Relaxed structures from a DFT study of the fcc Cu(111) / CsCl-type IrAl(110) junction

They can include metastable forms and reference structures, such as a clean host or a free molecule. Learned potentials proposed many of the starting structures, and made any amorphous part.

The stack (25 Al, 60 Cu and 25 Ir atoms), relaxed in r2SCAN under constraints:
110
Lattice="4.3066 0 0 0 15.0696 0 0 0 32" pbc="T T F"
Cu 1.375 0 6.5
Cu 3.528 1.256 6.5
Cu 1.375 2.512 6.5
Cu 3.528 3.767 6.5
Cu 1.375 5.023 6.5
Cu 3.528 6.279 6.5
Cu 1.375 7.535 6.5
Cu 3.528 8.791 6.5
Cu 1.375 10.046 6.5
Cu 3.528 11.302 6.5
Cu 1.375 12.558 6.5
Cu 3.528 13.814 6.5
Cu 2.822 0 8.582
Cu 0.669 1.256 8.582
Cu 2.822 2.512 8.582
Cu 0.669 3.767 8.582
Cu 2.822 5.023 8.582
Cu 0.669 6.279 8.582
Cu 2.822 7.535 8.582
Cu 0.669 8.791 8.582
Cu 2.822 10.046 8.582
Cu 0.669 11.302 8.582
Cu 2.822 12.558 8.582
Cu 0.669 13.814 8.582
Cu 2.111 1.242 10.644
Cu 2.112 11.301 10.644
Cu 2.106 13.808 10.649
Cu 4.273 2.497 10.653
Cu 2.125 3.757 10.65
Cu 4.287 5.015 10.666
Cu 2.137 6.272 10.659
Cu 4.288 7.529 10.669
Cu 2.129 8.785 10.654
Cu 4.276 10.044 10.656
Cu 4.264 12.556 10.653
Cu 4.265 15.058 10.655
Cu 3.529 1.228 12.721
Cu 1.409 2.476 12.731
Cu 3.591 3.74 12.725
Cu 1.468 5 12.748
Cu 3.608 8.783 12.737
Cu 1.429 10.048 12.733
Cu 3.546 11.305 12.718
Cu 1.372 12.558 12.745
Cu 3.509 13.806 12.734
Cu 3.629 6.261 12.754
Cu 1.477 7.522 12.754
Cu 1.362 15.047 12.755
Cu 0.613 1.253 14.828
Cu 2.854 2.51 14.791
Cu 0.797 3.748 14.801
Cu 3.037 5.003 14.839
Cu 0.922 6.26 14.85
Cu 0.855 8.784 14.818
Cu 2.922 10.026 14.799
Cu 0.672 11.279 14.806
Cu 2.748 12.527 14.816
Cu 2.715 15.065 14.833
Cu 3.072 7.525 14.859
Cu 0.553 13.793 14.86
Al 1.84 1.652 16.999
Al 1.779 4.677 17.001
Al 1.767 7.678 17.005
Al 1.817 10.695 16.998
Al 1.863 13.713 17.004
Ir 4.008 0.144 17.061
Ir 3.961 3.165 17.052
Ir 3.923 6.18 17.073
Ir 3.941 9.183 17.058
Ir 3.996 12.209 17.054
Ir 1.839 0.149 19.148
Al 3.98 1.657 19.09
Ir 1.81 3.162 19.144
Al 3.949 4.667 19.096
Al 3.942 7.686 19.101
Ir 1.798 9.191 19.148
Al 3.969 10.697 19.088
Ir 1.832 12.203 19.146
Al 3.993 13.709 19.097
Ir 1.786 6.176 19.153
Ir 3.977 0.149 21.218
Al 1.818 1.655 21.228
Ir 3.965 3.161 21.217
Al 1.807 4.668 21.229
Ir 3.955 6.175 21.22
Al 1.804 7.684 21.23
Ir 3.96 9.191 21.218
Al 1.814 10.697 21.228
Ir 3.974 12.204 21.217
Al 1.822 13.711 21.228
Ir 1.813 0.148 23.311
Al 3.966 1.655 23.311
Ir 1.813 3.162 23.311
Al 3.966 4.669 23.311
Ir 1.813 6.176 23.311
Al 3.966 7.683 23.311
Ir 1.813 9.19 23.311
Al 3.966 10.697 23.311
Ir 1.813 12.204 23.311
Al 3.966 13.711 23.311
Ir 3.966 0.148 25.41
Al 1.813 1.655 25.41
Ir 3.966 3.162 25.41
Al 1.813 4.669 25.41
Ir 3.966 6.176 25.41
Al 1.813 7.683 25.41
Ir 3.966 9.19 25.41
Al 1.813 10.697 25.41
Ir 3.966 12.204 25.41
Al 1.813 13.711 25.41

The stack (25 Al, 60 Cu and 25 Ir atoms), relaxed in r2SCAN under constraints:
110
Lattice="4.3066 0 0 0 15.0696 0 0 0 32" pbc="T T F"
Cu 1.375 0 6.5
Cu 3.528 1.256 6.5
Cu 1.375 2.512 6.5
Cu 3.528 3.767 6.5
Cu 1.375 5.023 6.5
Cu 3.528 6.279 6.5
Cu 1.375 7.535 6.5
Cu 3.528 8.791 6.5
Cu 1.375 10.046 6.5
Cu 3.528 11.302 6.5
Cu 1.375 12.558 6.5
Cu 3.528 13.814 6.5
Cu 2.822 0 8.582
Cu 0.669 1.256 8.582
Cu 2.822 2.512 8.582
Cu 0.669 3.767 8.582
Cu 2.822 5.023 8.582
Cu 0.669 6.279 8.582
Cu 2.822 7.535 8.582
Cu 0.669 8.791 8.582
Cu 2.822 10.046 8.582
Cu 0.669 11.302 8.582
Cu 2.822 12.558 8.582
Cu 0.669 13.814 8.582
Cu 2.117 6.263 10.647
Cu 2.142 8.779 10.645
Cu 2.148 11.293 10.646
Cu 2.127 13.81 10.645
Cu 2.105 1.253 10.655
Cu 4.253 2.505 10.66
Cu 2.101 3.755 10.658
Cu 4.258 5.01 10.656
Cu 4.281 7.523 10.654
Cu 4.3 10.037 10.662
Cu 4.29 12.55 10.657
Cu 4.265 15.067 10.655
Cu 3.522 1.226 12.748
Cu 1.361 2.489 12.749
Cu 1.381 5.015 12.733
Cu 3.559 6.281 12.736
Cu 1.446 7.535 12.718
Cu 1.489 10.03 12.737
Cu 1.467 12.519 12.725
Cu 3.583 13.77 12.737
Cu 1.4 15.032 12.724
Cu 3.512 3.752 12.754
Cu 3.622 8.789 12.753
Cu 3.634 11.275 12.764
Cu 1.946 1.231 14.843
Cu 4.127 5.01 14.821
Cu 2.063 6.25 14.802
Cu 0.011 7.504 14.813
Cu 2.243 8.752 14.826
Cu 2.276 11.293 14.844
Cu 0.07 12.554 14.837
Cu 2.134 13.809 14.799
Cu 4.19 15.048 14.806
Cu 4.06 2.489 14.852
Cu 1.908 3.751 14.86
Cu 0.132 10.021 14.868
Al 3.202 0.905 17.005
Al 3.213 3.907 17.007
Al 3.163 6.925 17.001
Al 3.119 9.941 17.009
Al 3.142 12.949 17.005
Ir 1.059 2.407 17.075
Ir 1.039 5.412 17.062
Ir 0.984 8.439 17.061
Ir 0.974 11.441 17.066
Ir 1.02 14.461 17.053
Al 1.032 0.894 19.098
Al 1.039 3.913 19.104
Ir 3.183 5.419 19.15
Al 1.012 6.925 19.093
Ir 3.149 8.431 19.15
Al 0.989 9.939 19.103
Al 1.001 12.955 19.094
Ir 3.171 14.46 19.148
Ir 3.195 2.404 19.155
Ir 3.143 11.446 19.153
Al 3.174 0.896 21.233
Ir 1.026 2.404 21.223
Al 3.176 3.912 21.233
Ir 1.021 5.419 21.222
Al 3.167 6.925 21.232
Ir 1.007 8.431 21.221
Al 3.159 9.939 21.233
Ir 1.004 11.446 21.222
Al 3.163 12.954 21.232
Ir 1.016 14.459 21.221
Al 1.015 0.897 23.315
Ir 3.168 2.404 23.315
Al 1.015 3.911 23.315
Ir 3.168 5.418 23.315
Al 1.015 6.925 23.315
Ir 3.168 8.432 23.315
Al 1.015 9.939 23.315
Ir 3.168 11.446 23.315
Al 1.015 12.953 23.315
Ir 3.168 14.46 23.315
Al 3.168 0.897 25.414
Ir 1.015 2.404 25.414
Al 3.168 3.911 25.414
Ir 1.015 5.418 25.414
Al 3.168 6.925 25.414
Ir 1.015 8.432 25.414
Al 3.168 9.939 25.414
Ir 1.015 11.446 25.414
Al 3.168 12.953 25.414
Ir 1.015 14.46 25.414

The stack (25 Al, 58 Cu and 25 Ir atoms), relaxed in r2SCAN under constraints:
108
Lattice="4.3066 0 0 0 15.0696 0 0 0 32" pbc="T T F"
Cu 1.375 0 6.5
Cu 3.528 1.256 6.5
Cu 1.375 2.512 6.5
Cu 3.528 3.767 6.5
Cu 1.375 5.023 6.5
Cu 3.528 6.279 6.5
Cu 1.375 7.535 6.5
Cu 3.528 8.791 6.5
Cu 1.375 10.046 6.5
Cu 3.528 11.302 6.5
Cu 1.375 12.558 6.5
Cu 3.528 13.814 6.5
Cu 2.822 0 8.582
Cu 0.669 1.256 8.582
Cu 2.822 2.512 8.582
Cu 0.669 3.767 8.582
Cu 2.822 5.023 8.582
Cu 0.669 6.279 8.582
Cu 2.822 7.535 8.582
Cu 0.669 8.791 8.582
Cu 2.822 10.046 8.582
Cu 0.669 11.302 8.582
Cu 2.822 12.558 8.582
Cu 0.669 13.814 8.582
Cu 2.149 1.241 10.637
Cu 2.153 6.273 10.637
Cu 4.281 7.542 10.642
Cu 2.103 8.796 10.642
Cu 2.101 13.791 10.648
Cu 4.277 15.045 10.643
Cu 0.016 2.502 10.664
Cu 2.178 3.759 10.652
Cu 0.018 5.015 10.668
Cu 4.245 10.052 10.667
Cu 2.082 11.295 10.672
Cu 4.244 12.54 10.672
Cu 1.433 0.014 12.705
Cu 3.661 1.233 12.709
Cu 1.594 2.499 12.739
Cu 1.61 5.003 12.749
Cu 3.687 6.271 12.72
Cu 1.461 7.487 12.697
Cu 3.521 8.757 12.713
Cu 3.502 13.816 12.728
Cu 3.771 3.747 12.791
Cu 1.322 9.996 12.774
Cu 3.445 11.282 12.772
Cu 1.312 12.564 12.782
Cu 2.53 0.674 14.826
Cu 0.278 2.221 14.765
Cu 0.262 5.203 14.767
Cu 2.498 6.73 14.829
Cu 0.488 8.325 14.769
Cu 2.686 9.809 14.82
Cu 0.564 11.258 14.797
Cu 2.693 12.702 14.824
Cu 0.508 14.172 14.775
Cu 2.404 3.715 14.85
Al 2.176 2.191 16.846
Al 2.183 8.255 16.841
Al 2.185 14.241 16.848
Ir 0.021 0.683 16.889
Ir 0.018 3.711 16.9
Al 2.174 5.23 16.852
Ir 0.018 6.742 16.886
Ir 0.016 9.75 16.924
Al 2.182 11.249 16.875
Ir 0.017 12.747 16.929
Al 0.037 2.201 18.935
Al 0.037 5.225 18.934
Al 0.039 8.232 18.946
Al 0.04 14.264 18.949
Ir 2.189 0.696 18.994
Ir 2.187 3.712 18.992
Ir 2.188 6.73 18.992
Ir 2.188 9.739 19.009
Al 0.04 11.247 18.965
Ir 2.189 12.756 19.011
Ir 0.039 0.701 21.065
Al 2.192 2.207 21.077
Ir 0.038 3.713 21.061
Al 2.191 5.218 21.076
Ir 0.038 6.724 21.064
Al 2.192 8.23 21.083
Ir 0.039 9.738 21.072
Al 2.192 11.247 21.086
Ir 0.039 12.757 21.073
Al 2.192 14.264 21.084
Ir 2.195 0.699 23.162
Al 0.042 2.206 23.162
Ir 2.195 3.713 23.162
Al 0.042 5.22 23.162
Ir 2.195 6.727 23.162
Al 0.042 8.234 23.162
Ir 2.195 9.741 23.162
Al 0.042 11.247 23.162
Ir 2.195 12.754 23.162
Al 0.042 14.261 23.162
Ir 0.042 0.699 25.261
Al 2.195 2.206 25.261
Ir 0.042 3.713 25.261
Al 2.195 5.22 25.261
Ir 0.042 6.727 25.261
Al 2.195 8.234 25.261
Ir 0.042 9.741 25.261
Al 2.195 11.247 25.261
Ir 0.042 12.754 25.261
Al 2.195 14.261 25.261

The stack (25 Al, 59 Cu and 25 Ir atoms), relaxed in r2SCAN under constraints:
109
Lattice="4.3066 0 0 0 15.0696 0 0 0 32" pbc="T T F"
Cu 1.375 0 6.5
Cu 3.528 1.256 6.5
Cu 1.375 2.512 6.5
Cu 3.528 3.767 6.5
Cu 1.375 5.023 6.5
Cu 3.528 6.279 6.5
Cu 1.375 7.535 6.5
Cu 3.528 8.791 6.5
Cu 1.375 10.046 6.5
Cu 3.528 11.302 6.5
Cu 1.375 12.558 6.5
Cu 3.528 13.814 6.5
Cu 2.822 0 8.582
Cu 0.669 1.256 8.582
Cu 2.822 2.512 8.582
Cu 0.669 3.767 8.582
Cu 2.822 5.023 8.582
Cu 0.669 6.279 8.582
Cu 2.822 7.535 8.582
Cu 0.669 8.791 8.582
Cu 2.822 10.046 8.582
Cu 0.669 11.302 8.582
Cu 2.822 12.558 8.582
Cu 0.669 13.814 8.582
Cu 2.124 1.252 10.641
Cu 4.269 2.508 10.646
Cu 2.128 3.767 10.64
Cu 2.125 8.777 10.644
Cu 2.115 11.306 10.64
Cu 2.117 13.822 10.649
Cu 4.274 0.005 10.675
Cu 4.288 5.015 10.664
Cu 2.131 6.265 10.661
Cu 4.287 7.517 10.665
Cu 4.273 10.043 10.655
Cu 4.265 12.57 10.662
Cu 1.411 2.505 12.68
Cu 3.564 3.74 12.735
Cu 3.612 8.755 12.714
Cu 1.458 10.03 12.704
Cu 3.578 11.317 12.714
Cu 1.415 12.591 12.723
Cu 1.405 0.043 12.763
Cu 3.551 1.297 12.772
Cu 1.433 4.97 12.777
Cu 3.592 6.229 12.756
Cu 1.464 7.486 12.751
Cu 3.547 13.857 12.771
Cu 4.048 0.133 14.844
Cu 1.981 1.462 14.844
Cu 0.727 3.54 14.788
Cu 0.863 6.201 14.843
Cu 3.117 7.51 14.834
Cu 1.11 8.784 14.801
Cu 3.445 10.044 14.786
Cu 1.487 11.304 14.796
Cu 3.814 12.572 14.837
Cu 2.94 4.879 14.855
Cu 1.802 13.878 14.865
Al 2.415 3.228 16.847
Ir 0.265 1.737 16.923
Al 2.434 0.208 16.954
Ir 0.219 4.75 16.995
Al 2.388 6.254 16.963
Ir 0.235 7.749 17.019
Al 2.399 9.26 16.953
Ir 0.255 10.775 17.011
Al 2.417 12.281 16.958
Ir 0.284 13.783 17.02
Al 0.26 0.247 19.016
Al 0.257 3.229 19.005
Al 0.255 6.245 19.049
Al 0.255 9.266 19.044
Al 0.255 12.279 19.049
Ir 2.416 1.742 19.062
Ir 2.403 4.736 19.078
Ir 2.406 7.759 19.098
Ir 2.407 10.773 19.096
Ir 2.414 13.792 19.096
Ir 0.26 1.734 21.145
Al 2.412 0.232 21.163
Al 2.41 3.237 21.163
Ir 0.255 4.738 21.153
Al 2.409 6.243 21.166
Ir 0.256 7.756 21.161
Al 2.409 9.265 21.174
Ir 0.256 10.773 21.162
Al 2.41 12.283 21.173
Ir 0.258 13.794 21.157
Al 0.257 0.224 23.25
Ir 2.411 1.731 23.25
Al 0.257 3.238 23.25
Ir 2.411 4.745 23.25
Al 0.257 6.252 23.25
Ir 2.411 7.759 23.25
Al 0.257 9.266 23.25
Ir 2.411 10.773 23.25
Al 0.257 12.279 23.25
Ir 2.411 13.786 23.25
Al 2.411 0.224 25.349
Ir 0.257 1.731 25.349
Al 2.411 3.238 25.349
Ir 0.257 4.745 25.349
Al 2.411 6.252 25.349
Ir 0.257 7.759 25.349
Al 2.411 9.266 25.349
Ir 0.257 10.773 25.349
Al 2.411 12.279 25.349
Ir 0.257 13.786 25.349

One of the parted halves (60 Cu atoms), relaxed in r2SCAN with the first 24 atoms held:
60
Lattice="4.3066 0 0 0 15.0696 0 0 0 32" pbc="T T F"
Cu 1.375 0 6.5
Cu 3.528 1.256 6.5
Cu 1.375 2.512 6.5
Cu 3.528 3.767 6.5
Cu 1.375 5.023 6.5
Cu 3.528 6.279 6.5
Cu 1.375 7.535 6.5
Cu 3.528 8.791 6.5
Cu 1.375 10.046 6.5
Cu 3.528 11.302 6.5
Cu 1.375 12.558 6.5
Cu 3.528 13.814 6.5
Cu 2.822 0 8.582
Cu 0.669 1.256 8.582
Cu 2.822 2.512 8.582
Cu 0.669 3.767 8.582
Cu 2.822 5.023 8.582
Cu 0.669 6.279 8.582
Cu 2.822 7.535 8.582
Cu 0.669 8.791 8.582
Cu 2.822 10.046 8.582
Cu 0.669 11.302 8.582
Cu 2.822 12.558 8.582
Cu 0.669 13.814 8.582
Cu 2.114 1.253 10.66
Cu 4.269 2.509 10.66
Cu 2.115 3.765 10.661
Cu 4.269 5.021 10.661
Cu 2.116 6.278 10.66
Cu 4.269 7.533 10.66
Cu 2.116 8.79 10.659
Cu 4.269 10.045 10.659
Cu 2.116 11.301 10.659
Cu 4.269 12.556 10.66
Cu 2.114 13.812 10.66
Cu 4.268 15.067 10.661
Cu 3.565 1.25 12.74
Cu 1.412 2.506 12.739
Cu 3.567 3.762 12.739
Cu 1.414 5.019 12.737
Cu 3.567 6.274 12.738
Cu 1.412 7.531 12.738
Cu 3.565 8.785 12.738
Cu 1.412 10.041 12.737
Cu 3.564 11.296 12.737
Cu 1.412 12.553 12.738
Cu 3.565 13.808 12.738
Cu 1.411 15.064 12.739
Cu 0.705 1.255 14.805
Cu 2.858 2.511 14.805
Cu 0.704 3.767 14.804
Cu 2.857 5.023 14.804
Cu 0.704 6.279 14.803
Cu 2.856 7.535 14.806
Cu 0.703 8.79 14.803
Cu 2.857 10.046 14.803
Cu 0.703 11.301 14.802
Cu 2.858 12.557 14.803
Cu 0.704 13.813 14.803
Cu 2.857 15.068 14.805

One of the parted halves (25 Al and 25 Ir atoms), relaxed in r2SCAN with the first 20 atoms held:
50
Lattice="4.3066 0 0 0 15.0696 0 0 0 32" pbc="T T F"
Ir 1.813 0.148 23.311
Al 3.966 1.655 23.311
Ir 1.813 3.162 23.311
Al 3.966 4.669 23.311
Ir 1.813 6.176 23.311
Al 3.966 7.683 23.311
Ir 1.813 9.19 23.311
Al 3.966 10.697 23.311
Ir 1.813 12.204 23.311
Al 3.966 13.711 23.311
Ir 3.966 0.148 25.41
Al 1.813 1.655 25.41
Ir 3.966 3.162 25.41
Al 1.813 4.669 25.41
Ir 3.966 6.176 25.41
Al 1.813 7.683 25.41
Ir 3.966 9.19 25.41
Al 1.813 10.697 25.41
Ir 3.966 12.204 25.41
Al 1.813 13.711 25.41
Al 1.809 1.655 16.921
Al 1.808 4.669 16.921
Al 1.808 7.683 16.921
Al 1.81 10.697 16.921
Al 1.81 13.711 16.921
Ir 3.963 0.149 17.117
Ir 3.962 3.162 17.117
Ir 3.961 6.176 17.116
Ir 3.963 9.19 17.117
Ir 3.963 12.204 17.117
Al 3.964 1.655 19.088
Al 3.963 4.669 19.088
Al 3.963 7.683 19.088
Al 3.964 10.697 19.088
Al 3.964 13.711 19.088
Ir 1.811 0.148 19.173
Ir 1.81 3.162 19.173
Ir 1.81 6.176 19.173
Ir 1.81 9.19 19.173
Ir 1.811 12.204 19.173
Ir 3.965 0.148 21.224
Al 1.811 1.655 21.223
Ir 3.964 3.162 21.224
Al 1.811 4.669 21.223
Ir 3.964 6.176 21.224
Al 1.811 7.683 21.223
Ir 3.965 9.19 21.224
Al 1.811 10.697 21.223
Ir 3.965 12.204 21.224
Al 1.812 13.711 21.223
